Relaxed surfaces of WTi2Si6 (P6222)

Miller indices refer to the conventional cell with roughly a = 8.1 Å, c = 6.5 Å. A slab's termination, or an adsorbate's site, needn't be the most stable one. Unless it was free, the lattice is the bulk crystal's, which may come from another functional.

A (11-22) slab (90 Si, 30 Ti and 15 W atoms), relaxed in r2SCAN:
135
Lattice="10.3853 0 0 0 14.0232 0 0 0 27.4546" pbc="T T F"
Si 7.222 8.225 7.496
Si 4.044 10.997 7.522
Si 7.234 12.872 7.59
Si 10.097 7.005 7.725
Si 10.146 2.35 7.847
Si 0.005 11.882 7.89
Si 1.748 8.283 8.009
Si 2.71 12.829 8.094
Si 2.678 3.391 8.213
Ti 6.398 5.878 8.244
Ti 6.335 1.233 8.327
W 6.39 10.535 8.364
Ti 9.326 4.683 8.645
Ti 9.363 9.353 8.628
W 9.283 14.008 8.817
Si 5.194 12.857 8.923
Ti 1.783 1.065 9.028
Si 5.117 3.588 9.007
Ti 1.809 5.788 9.031
Si 5.334 8.121 9.071
W 1.831 10.54 9.151
Si 8.264 7.028 9.43
Si 8.346 11.662 9.397
Si 8.285 2.329 9.46
Si 4.198 1.215 9.843
Si 4.295 5.854 9.834
Si 4.284 10.329 9.833
Si 0.775 3.438 9.878
Si 0.768 12.8 9.972
Si 0.701 8.139 10.084
Si 7.129 4.648 10.314
Si 7.139 9.315 10.392
Si 7.156 14.004 10.354
Ti 3.168 8.138 10.68
Ti 3.194 12.831 10.73
Si 10.118 1.242 10.788
W 3.172 3.512 10.825
Si 10.105 5.838 10.751
Si 10.122 10.558 10.761
Ti 6.091 2.331 11.146
Ti 6.083 11.675 11.153
W 6.142 6.992 11.253
Si 2.106 1.21 11.601
W 9.057 3.503 11.635
Si 2.105 5.838 11.585
Ti 9.049 8.148 11.605
Si 2.112 10.546 11.636
Ti 9.038 12.86 11.618
Si 5.036 0.013 11.982
Si 5.106 4.687 11.97
Si 5.087 9.315 12.001
Si 1.093 3.441 12.443
Si 7.971 1.146 12.462
Si 7.985 5.763 12.47
Si 1.101 8.134 12.493
Si 7.969 10.47 12.464
Si 1.096 12.786 12.46
Si 3.967 2.324 12.92
Si 3.973 7.004 12.862
Si 3.951 11.678 12.892
Ti 0.019 1.135 13.319
Si 6.959 3.528 13.267
Ti 0.037 5.832 13.301
Si 6.966 8.219 13.311
W 0.028 10.504 13.315
Si 6.942 12.861 13.281
Ti 2.954 4.681 13.727
Ti 2.954 9.339 13.727
W 2.954 14.019 13.727
Ti 5.889 1.135 14.136
Si 9.327 8.219 14.143
W 5.88 10.504 14.139
Si 9.334 3.528 14.188
Ti 5.872 5.832 14.154
Si 9.352 12.861 14.174
Si 1.941 2.324 14.535
Si 1.935 7.004 14.592
Si 1.958 11.678 14.562
Si 8.323 1.146 14.992
Si 4.815 3.441 15.012
Si 8.308 5.763 14.985
Si 4.807 8.134 14.962
Si 8.325 10.47 14.991
Si 4.812 12.786 14.994
Si 0.873 0.013 15.473
Si 0.802 4.687 15.485
Si 0.821 9.315 15.453
W 7.237 3.503 15.819
Ti 7.245 8.148 15.849
Si 3.796 10.546 15.819
Ti 7.256 12.86 15.837
Si 3.803 1.21 15.854
Si 3.803 5.838 15.869
W 10.151 6.992 16.202
Ti 10.203 2.331 16.308
Ti 10.211 11.675 16.302
W 2.736 3.512 16.63
Si 6.176 1.242 16.667
Si 6.189 5.838 16.704
Si 6.171 10.558 16.693
Ti 2.714 12.831 16.725
Ti 2.741 8.138 16.774
Si 9.165 4.648 17.141
Si 9.155 9.315 17.062
Si 9.138 14.004 17.101
Si 5.207 8.139 17.371
Si 5.14 12.8 17.483
Si 1.71 1.215 17.611
Si 5.134 3.438 17.577
Si 1.614 5.854 17.621
Si 1.624 10.329 17.622
Si 8.009 2.329 17.995
Si 8.03 7.028 18.025
Si 7.948 11.662 18.058
W 4.077 10.54 18.304
Ti 4.125 1.065 18.427
Si 0.792 3.588 18.447
Ti 4.099 5.788 18.423
Si 0.575 8.121 18.383
Si 0.714 12.857 18.532
W 7.011 14.008 18.637
Ti 6.967 4.683 18.81
Ti 6.931 9.353 18.827
Ti 9.958 1.233 19.127
W 9.903 10.535 19.09
Si 3.23 3.391 19.242
Ti 9.896 5.878 19.21
Si 4.16 8.283 19.446
Si 3.198 12.829 19.36
Si 6.148 2.35 19.607
Si 5.903 11.882 19.564
Si 6.197 7.005 19.73
Si 1.865 10.997 19.932
Si 9.059 12.872 19.865
Si 9.071 8.225 19.959

A (10-12) slab (72 Si, 24 Ti and 12 W atoms), relaxed in r2SCAN with the first 45 atoms held:
108
Lattice="8.0963 0 0 0 15.4582 0 0 0 26.0669" pbc="T T F"
Si 0.652 9.367 10.841
Si 3.391 9.433 10.804
Ti 6.066 9.409 10.815
Si 7.45 14.522 10.84
W 2.024 14.558 10.816
Si 4.695 14.6 10.804
Si 1.315 3.193 11.308
W 4.048 3.193 11.308
Si 6.781 3.193 11.308
Si 4.695 7.244 11.812
W 2.024 7.285 11.8
Si 7.45 7.321 11.776
Si 3.391 12.411 11.812
Ti 6.066 12.435 11.801
Si 0.652 12.477 11.775
Ti 0 1.079 12.288
Si 2.75 1.078 12.296
Si 5.347 1.073 12.284
Si 0.657 5.138 12.796
Si 3.396 5.209 12.769
Ti 6.079 5.162 12.785
Ti 2.031 10.321 12.781
Si 4.706 10.345 12.77
Si 7.444 10.274 12.797
Si 1.298 14.41 13.282
Ti 4.048 14.404 13.278
Si 6.798 14.405 13.27
Ti 2.018 3.048 13.765
Si 4.7 3.006 13.791
Si 7.439 3.072 13.754
Si 0.646 8.239 13.754
Si 3.402 8.162 13.79
W 6.072 8.198 13.766
W 0 12.29 14.258
Si 2.733 12.29 14.258
Si 5.363 12.29 14.258
W 6.072 0.925 14.75
Si 3.402 0.961 14.726
Si 4.7 6.116 14.725
Si 0.646 0.883 14.762
Ti 2.018 6.074 14.751
Si 7.439 6.05 14.762
Si 1.298 10.17 15.234
Ti 4.048 10.177 15.238
Si 6.798 10.175 15.246
Si 1.438 11.494 7.327
Ti 3.972 11.667 7.45
Si 6.638 11.595 7.532
Si 0.492 5.201 7.823
Si 7.512 0.08 7.878
Ti 2.009 0.249 7.877
Si 4.598 0.386 7.86
Si 3.477 5.286 7.97
W 6.087 5.453 8.093
Si 2.568 9.523 8.344
Si 5.457 9.604 8.315
W 8.081 9.694 8.524
Si 7.401 3.337 8.806
Si 0.676 13.605 8.76
Si 3.445 13.721 8.794
Ti 2.016 3.34 8.86
Si 4.84 3.343 8.851
W 6.061 13.658 8.947
Si 6.833 7.54 9.094
Si 1.38 7.458 9.192
Ti 4.131 7.437 9.286
Si 0.62 1.254 9.712
Si 3.385 1.185 9.808
Ti 6.093 1.193 9.845
Si 4.715 11.492 9.839
Si 7.461 11.649 9.839
Ti 2.034 11.548 9.865
Si 2.717 5.318 10.304
Ti 8.087 5.341 10.349
Si 5.325 5.317 10.375
Si 3.412 3.886 15.741
Si 0.66 4.008 15.727
Ti 6.074 3.958 15.694
Ti 2.051 14.276 15.688
Si 7.454 14.308 15.718
Si 4.713 14.261 15.782
Ti 0.035 8.01 16.201
Si 2.786 8.025 16.201
Si 5.401 8.005 16.207
W 2.005 1.858 16.609
Si 3.377 12.236 16.639
Si 7.413 1.769 16.816
Si 0.654 12.062 16.815
Ti 6.063 12.182 16.81
Si 4.682 1.849 16.864
W 4.08 5.905 17.112
Si 6.745 5.85 17.28
Si 1.402 5.972 17.432
W 2.119 10.006 17.557
Si 0.652 15.3 17.6
Si 7.552 10.023 17.718
Ti 6.047 15.129 17.677
Si 3.342 15.377 17.719
Si 4.788 9.864 17.779
Ti 8.083 3.782 18.142
Si 2.639 3.911 18.051
Si 5.465 3.845 18.213
Si 3.364 7.903 18.561
Ti 6.193 7.868 18.589
Si 7.671 13.236 18.635
Ti 2.085 13.25 18.57
Si 0.714 8.099 18.735
Si 3.944 11.704 18.909

A (10-10) slab (72 Si, 24 Ti and 12 W atoms), relaxed in r2SCAN:
108
Lattice="8.0963 0 0 0 13.0082 0 0 0 28.7632" pbc="T T F"
Si 1.631 11.68 7.466
Si 6.465 12.169 7.466
W 4.048 11.924 7.563
Si 4.697 1.114 8.531
Si 0.763 3.22 8.507
Si 7.333 7.62 8.507
Si 3.399 9.726 8.531
Ti 2.016 1.007 8.592
Si 7.408 1.179 8.603
Si 3.396 3.191 8.585
Ti 6.11 3.283 8.577
Ti 1.986 7.557 8.577
Si 4.7 7.649 8.585
Si 0.688 9.661 8.603
Ti 6.08 9.834 8.592
Si 2.719 5.342 9.568
Ti 0 5.42 9.609
Si 5.377 5.498 9.568
Ti 0 11.924 9.577
Si 2.782 11.902 9.752
Si 5.314 11.947 9.752
Si 3.41 1.071 10.822
Si 4.703 3.254 10.788
Si 3.393 7.587 10.788
Si 4.686 9.77 10.822
Si 0.641 1.063 10.924
W 6.071 1.092 10.917
W 2.025 3.228 10.896
Si 7.473 3.258 10.888
Si 0.623 7.582 10.888
W 6.071 7.612 10.896
W 2.025 9.749 10.917
Si 7.456 9.777 10.924
Si 1.298 5.436 11.988
Ti 4.048 5.42 11.976
Si 6.798 5.405 11.988
Si 1.297 11.925 12.058
Ti 4.048 11.924 12.093
Si 6.8 11.923 12.058
Ti 2.037 1.081 13.226
Si 7.449 1.09 13.179
Si 0.66 3.257 13.157
Si 3.391 3.269 13.229
Ti 6.07 3.251 13.198
Ti 2.026 7.589 13.198
Si 4.705 7.571 13.229
Si 7.436 7.583 13.157
Si 0.647 9.75 13.179
Ti 6.059 9.759 13.226
Si 4.71 1.084 13.258
Si 3.387 9.756 13.258
W 0 5.42 14.369
Si 2.721 5.425 14.354
Si 5.376 5.416 14.354
W 0 11.924 14.395
Si 2.721 11.92 14.41
Si 5.376 11.929 14.41
Si 3.391 1.067 15.534
Ti 2.037 3.255 15.538
Si 4.71 3.252 15.505
Si 3.387 7.588 15.505
Ti 6.059 7.585 15.538
Si 4.705 9.773 15.534
Si 0.66 1.079 15.607
Ti 6.07 1.085 15.565
Si 7.449 3.246 15.584
Si 0.647 7.594 15.584
Ti 2.026 9.755 15.565
Si 7.436 9.761 15.607
Si 1.297 5.419 16.705
Ti 4.048 5.42 16.671
Si 6.8 5.421 16.705
Si 1.298 11.909 16.776
Ti 4.048 11.924 16.787
Si 6.798 11.94 16.776
W 6.071 3.244 17.846
Si 0.641 3.273 17.839
W 2.025 7.596 17.846
Si 7.456 7.568 17.839
W 2.025 1.108 17.868
Si 7.473 1.078 17.875
Si 3.41 3.266 17.941
Si 4.686 7.575 17.941
W 6.071 9.732 17.868
Si 0.623 9.763 17.875
Si 4.703 1.082 17.975
Si 3.393 9.758 17.975
Si 2.782 5.443 19.012
Si 5.314 5.398 19.012
Ti 0 5.42 19.187
Si 5.377 11.846 19.195
Ti 0 11.924 19.154
Si 2.719 12.002 19.195
Si 3.396 1.145 20.178
Ti 6.11 1.053 20.187
Si 4.697 3.222 20.232
Si 7.408 3.157 20.16
Ti 2.016 3.329 20.171
Ti 6.08 7.511 20.171
Si 3.399 7.618 20.232
Si 0.688 7.683 20.16
Si 4.7 9.695 20.178
Ti 1.986 9.787 20.187
Si 0.763 1.116 20.256
Si 7.333 9.724 20.256
W 4.048 5.42 21.2
Si 6.465 5.176 21.297
Si 1.631 5.665 21.297

A (10-11) slab (54 Si, 18 Ti and 9 W atoms), relaxed in r2SCAN with the first 27 atoms held:
81
Lattice="8.0963 0 0 4.0482 9.5638 0 0 0 28.2887" pbc="T T F"
Si 8.748 3.855 12.138
Si 0.652 0.608 12.21
Ti 6.066 0.64 12.172
Si 3.391 0.66 12.154
Si 3.391 3.804 12.194
Ti 6.066 3.823 12.177
Ti 4.048 6.151 12.974
Si 6.798 6.15 12.967
Si 9.395 6.159 12.976
Si 4.706 2.134 13.743
Si 11.498 8.515 13.73
Ti 2.031 2.115 13.761
Si 7.444 2.074 13.79
W 6.072 8.488 13.764
Si 8.743 8.453 13.788
Si 2.733 4.443 14.558
Si 5.363 4.443 14.558
W 8.096 4.443 14.558
Si 0.646 0.434 15.329
Si 7.444 6.812 15.327
Si 3.402 0.372 15.387
W 6.072 0.399 15.353
Si 4.706 6.753 15.373
Ti 10.127 6.772 15.356
Si 1.298 2.728 16.141
Ti 4.048 2.735 16.143
Si 6.798 2.736 16.15
Si 4.54 5.037 7.268
Si 7.59 5.578 7.444
Si 4.702 8.918 7.387
Ti 10.157 5.739 7.46
Si 7.395 8.941 7.536
Ti 10.156 9.001 7.463
Si 1.26 1.678 8.108
Si 6.847 1.824 8.113
Ti 4.085 1.813 8.191
Si 8.73 4.031 8.921
Si 3.477 7.236 8.91
Si 8.755 7.257 8.89
Ti 6.106 7.204 8.973
Si 3.357 4.096 9.073
W 6.065 4.108 9.084
Si 2.692 0.027 9.784
Si 5.384 0.049 9.767
W 8.089 0.054 9.821
Si 7.438 2.402 10.508
Si 4.675 5.61 10.545
Si 4.713 2.32 10.594
Ti 2.025 2.355 10.563
Si 7.484 5.512 10.62
W 10.124 5.553 10.642
Si 10.869 7.883 11.336
Si 5.362 7.88 11.354
Ti 8.111 7.877 11.354
Si 3.376 5.065 16.923
Si 8.742 8.288 16.889
Ti 6.053 5.047 16.961
Si 8.746 5.019 16.958
Si 11.461 8.244 16.995
Ti 6.045 8.267 16.964
Si 2.766 1.014 17.746
Si 5.344 1.01 17.758
Ti 8.101 1.004 17.771
W 2.022 3.346 18.526
Si 7.487 3.345 18.543
Si 7.455 6.485 18.515
Ti 10.115 6.514 18.506
Si 4.693 6.58 18.495
Si 4.656 3.256 18.615
W 8.093 8.804 19.241
Si 10.742 8.86 19.408
Si 5.423 8.989 19.502
W 6.058 4.856 19.888
Si 3.284 1.555 20.087
Ti 6.116 1.67 20.107
Si 3.473 4.806 20.075
Si 8.647 4.926 20.071
Si 0.712 1.664 20.238
Si 6.603 7.238 20.711
Ti 3.981 7.122 20.858
Si 9.503 7.298 20.902

A (10-11) slab (54 Si, 18 Ti and 9 W atoms), relaxed in r2SCAN:
81
Lattice="8.0963 0 0 4.0482 9.5638 0 0 0 29.0859" pbc="T T F"
Si 4.489 0.319 7.202
Si 7.579 1.186 7.428
Ti 2.099 1.231 7.461
Si 5.473 6.806 8.168
Ti 8.084 6.988 8.197
Si 10.773 6.814 8.364
Si 8.828 2.764 8.943
Si 3.341 2.918 8.94
Si 4.679 9.14 8.902
Ti 6.05 2.78 8.959
Si 7.393 9.209 9.109
W 10.131 9.213 9.065
Si 9.491 5.099 9.568
Si 6.708 5.187 9.617
W 4.056 5.219 9.873
Si 4.665 1.211 10.495
W 2.018 1.13 10.627
Si 7.479 1.077 10.6
Si 8.765 7.444 10.591
Ti 6.072 7.494 10.623
Si 3.413 7.551 10.57
Ti 8.11 3.449 11.299
Si 2.783 3.456 11.331
Si 5.354 3.458 11.331
Si 7.427 5.78 12.086
Ti 10.097 5.75 12.12
Si 4.707 9.017 12.142
Si 4.695 5.737 12.213
Si 7.446 8.952 12.192
Ti 10.103 8.973 12.152
Si 6.801 1.737 12.936
Si 1.293 1.745 12.978
Ti 4.054 1.727 12.958
Si 3.395 4.09 13.725
W 6.069 4.068 13.746
Ti 6.084 7.247 13.733
Si 8.755 7.246 13.723
Si 8.731 4.036 13.757
Si 3.384 7.209 13.771
Si 2.726 0.02 14.543
Si 5.365 0.02 14.543
W 8.089 0.02 14.543
Si 7.432 2.394 15.315
W 10.117 5.536 15.34
Si 4.683 5.568 15.329
Ti 2.036 2.357 15.353
Si 4.707 2.358 15.363
Si 7.443 5.514 15.361
Si 5.341 7.859 16.108
Ti 8.102 7.877 16.128
Si 10.849 7.866 16.15
Si 0.658 0.587 16.944
Ti 6.055 0.631 16.934
Si 3.398 0.652 16.894
Si 8.743 3.867 16.873
Si 3.379 3.823 17
Ti 6.049 3.854 16.966
Si 6.831 6.148 17.755
Si 9.403 6.146 17.755
Ti 4.062 6.155 17.787
Ti 2.024 2.109 18.463
Si 7.461 2.053 18.516
Si 4.716 2.16 18.495
W 6.066 8.473 18.459
Si 11.527 8.527 18.486
Si 8.713 8.393 18.591
W 8.104 4.385 19.213
Si 2.66 4.416 19.469
Si 5.442 4.505 19.518
Si 3.345 0.395 19.977
W 6.083 0.39 20.021
Si 7.389 6.686 20.146
Si 4.78 6.84 20.143
Ti 10.099 6.824 20.126
Si 0.631 0.464 20.184
Si 6.725 2.79 20.722
Ti 4.036 2.616 20.889
Si 1.425 2.798 20.918
Ti 6.147 8.373 21.625
Si 11.627 8.417 21.658
Si 8.537 9.285 21.884

A (20-21) slab (72 Si, 24 Ti and 12 W atoms), relaxed in r2SCAN with the first 36 atoms held:
108
Lattice="8.0963 0 0 4.0482 14.7776 0 0 0 26.1362" pbc="T T F"
Si 3.391 7.71 11.548
Ti 6.066 7.722 11.525
Si 8.748 7.74 11.479
Ti 4.048 10.183 11.529
Si 6.798 10.18 11.522
Si 9.395 10.191 11.528
W 6.072 12.65 11.522
Si 11.498 12.665 11.482
Si 8.743 12.624 11.557
Si 1.298 2.24 12.545
Ti 4.048 2.247 12.544
Si 3.391 4.721 12.525
Ti 6.066 4.708 12.548
Si 4.695 14.584 12.516
Si 6.798 2.251 12.551
Si 8.748 4.69 12.594
Si 7.45 14.544 12.591
W 10.12 14.558 12.551
Si 7.444 11.568 13.542
Ti 2.031 6.617 13.576
Si 4.706 6.629 13.553
Si 7.444 6.588 13.617
Si 2.733 9.078 13.579
Si 5.363 9.078 13.579
W 8.096 9.078 13.579
Si 4.706 11.527 13.606
Ti 10.127 11.539 13.583
Si 2.75 1.128 14.608
Si 5.347 1.139 14.614
Ti 8.096 1.131 14.615
W 2.024 3.598 14.608
Si 4.695 3.572 14.643
Si 7.45 3.612 14.568
Ti 6.066 13.448 14.611
Si 11.487 13.435 14.634
Si 8.748 13.466 14.565
Si 7.273 0.008 7.322
Si 8.758 9.946 7.298
Si 3.457 9.966 7.441
Si 9.686 12.274 7.369
Si 8.683 14.543 7.422
Ti 1.971 0.039 7.459
Ti 6.088 9.905 7.461
Si 6.625 12.365 7.469
W 4.11 12.472 7.573
Ti 6.033 1.946 8.385
Si 0.658 1.976 8.374
Si 3.42 1.97 8.441
Si 1.47 4.479 8.391
Ti 4.09 4.505 8.429
Si 6.67 4.478 8.431
Si 8.635 6.851 8.518
Si 3.483 6.955 8.472
W 6.065 6.947 8.663
W 10.123 8.836 9.44
Si 4.674 8.885 9.38
Ti 8.104 11.306 9.422
Si 10.87 11.294 9.443
Si 7.44 13.766 9.435
Si 7.471 8.84 9.467
Si 5.336 11.301 9.477
Ti 10.093 13.736 9.503
Si 4.673 13.778 9.553
Si 4.68 0.919 10.418
W 8.115 3.343 10.416
Si 2.74 3.371 10.435
Ti 2.038 0.901 10.468
Si 7.423 0.87 10.504
Si 5.37 3.361 10.451
Ti 2.016 5.832 10.503
Si 4.694 5.802 10.548
Si 7.448 5.828 10.47
W 6.062 5.499 15.582
Si 8.737 5.529 15.583
Si 9.406 7.935 15.632
Si 3.363 10.413 15.611
Si 3.409 5.494 15.703
Ti 4.09 7.956 15.711
Si 6.828 7.952 15.718
Ti 6.056 10.406 15.663
Si 8.712 10.371 15.696
Si 4.677 12.343 16.596
Ti 10.111 12.317 16.64
Si 1.29 0.016 16.678
Si 3.411 2.498 16.747
Ti 6.085 2.476 16.689
Si 7.439 12.304 16.662
W 8.09 14.767 16.666
Si 10.81 14.776 16.674
Si 8.724 2.513 16.786
Ti 2.001 4.46 17.623
Si 4.692 4.476 17.627
W 10.094 9.392 17.59
Si 7.378 4.41 17.688
Ti 8.194 6.808 17.719
Si 5.579 6.797 17.792
Si 2.682 6.982 17.764
Si 4.655 9.292 17.794
Si 7.487 9.28 17.788
W 6.037 11.231 18.465
Si 7.341 1.318 18.637
Si 8.638 11.321 18.613
Ti 2.004 1.324 18.702
Si 3.423 11.158 18.73
Ti 4.078 13.615 18.71
Si 6.67 13.664 18.658
Si 9.531 13.703 18.717
Si 4.673 1.318 18.817

A (11-20) slab (54 Si, 18 Ti and 9 W atoms), relaxed in r2SCAN with the first 33 atoms held:
81
Lattice="6.5041 0 0 0 14.0232 0 0 0 26.8956" pbc="T T F"
Si 5.42 1.139 11.418
Si 1.09 3.548 11.429
Si 5.426 5.797 11.424
Si 1.078 8.226 11.424
Si 5.414 10.475 11.429
Si 1.084 12.885 11.418
Ti 3.252 2.33 12.076
W 3.252 7.012 12.076
Ti 3.252 11.694 12.076
Si 1.084 1.139 12.733
Si 5.414 3.548 12.722
Si 1.078 5.797 12.728
Si 5.426 8.226 12.728
Si 1.09 10.475 12.722
Si 5.42 12.885 12.733
Si 3.252 0 13.391
Si 3.258 4.678 13.374
Si 3.246 9.346 13.374
Ti 5.42 1.165 14.093
W 1.084 3.506 14.1
Ti 5.42 5.847 14.106
Ti 1.084 8.176 14.106
W 5.42 10.517 14.1
Ti 1.084 12.858 14.093
Si 3.258 2.334 14.825
Si 3.252 7.012 14.809
Si 3.246 11.689 14.825
Si 1.078 1.214 15.472
Si 5.414 3.463 15.477
Si 1.084 5.873 15.466
Si 5.42 8.15 15.466
Si 1.09 10.56 15.477
Si 5.426 12.809 15.472
Si 2.212 2.151 7.406
Si 5.746 7.781 7.449
Si 5.193 12.609 7.509
Ti 3.543 9.273 8.094
Ti 3.099 4.546 8.188
W 3.264 13.998 8.203
Si 0.827 3.596 8.646
Si 1.046 12.798 8.582
Si 5.397 1.131 8.699
Si 5.231 5.754 8.659
Si 1.188 8.368 8.666
Si 5.613 10.524 8.653
Si 3.27 11.651 9.194
Si 3.379 2.255 9.427
Si 3.206 6.969 9.371
Ti 1.086 1.16 9.972
Ti 1.037 5.825 9.985
Ti 5.415 8.18 10.046
W 5.378 3.548 10.111
W 1.127 10.523 10.108
Ti 5.434 12.853 10.11
Si 3.192 4.682 10.829
Si 3.29 9.353 10.807
Si 3.234 13.99 10.758
W 3.259 0 16.057
Ti 3.255 4.674 16.09
Ti 3.251 9.356 16.087
Si 1.145 3.41 16.748
Si 5.372 10.605 16.741
Si 1.091 12.786 16.727
Si 5.394 1.228 16.898
Si 5.409 5.9 16.905
Si 1.093 8.128 16.908
Si 3.237 2.312 17.518
Si 3.247 7.016 17.488
Si 3.264 11.723 17.484
W 5.435 3.576 18.014
Ti 1.133 5.716 18.105
Ti 5.365 8.318 18.105
W 1.055 10.503 18.055
Ti 1.082 1.096 18.178
Ti 5.448 12.9 18.175
Si 3.314 0.01 18.787
Si 3.31 4.672 18.795
Si 3.139 9.294 18.796
Si 1.259 12.745 19.2
Si 1.061 3.414 19.278
Si 5.304 10.62 19.268
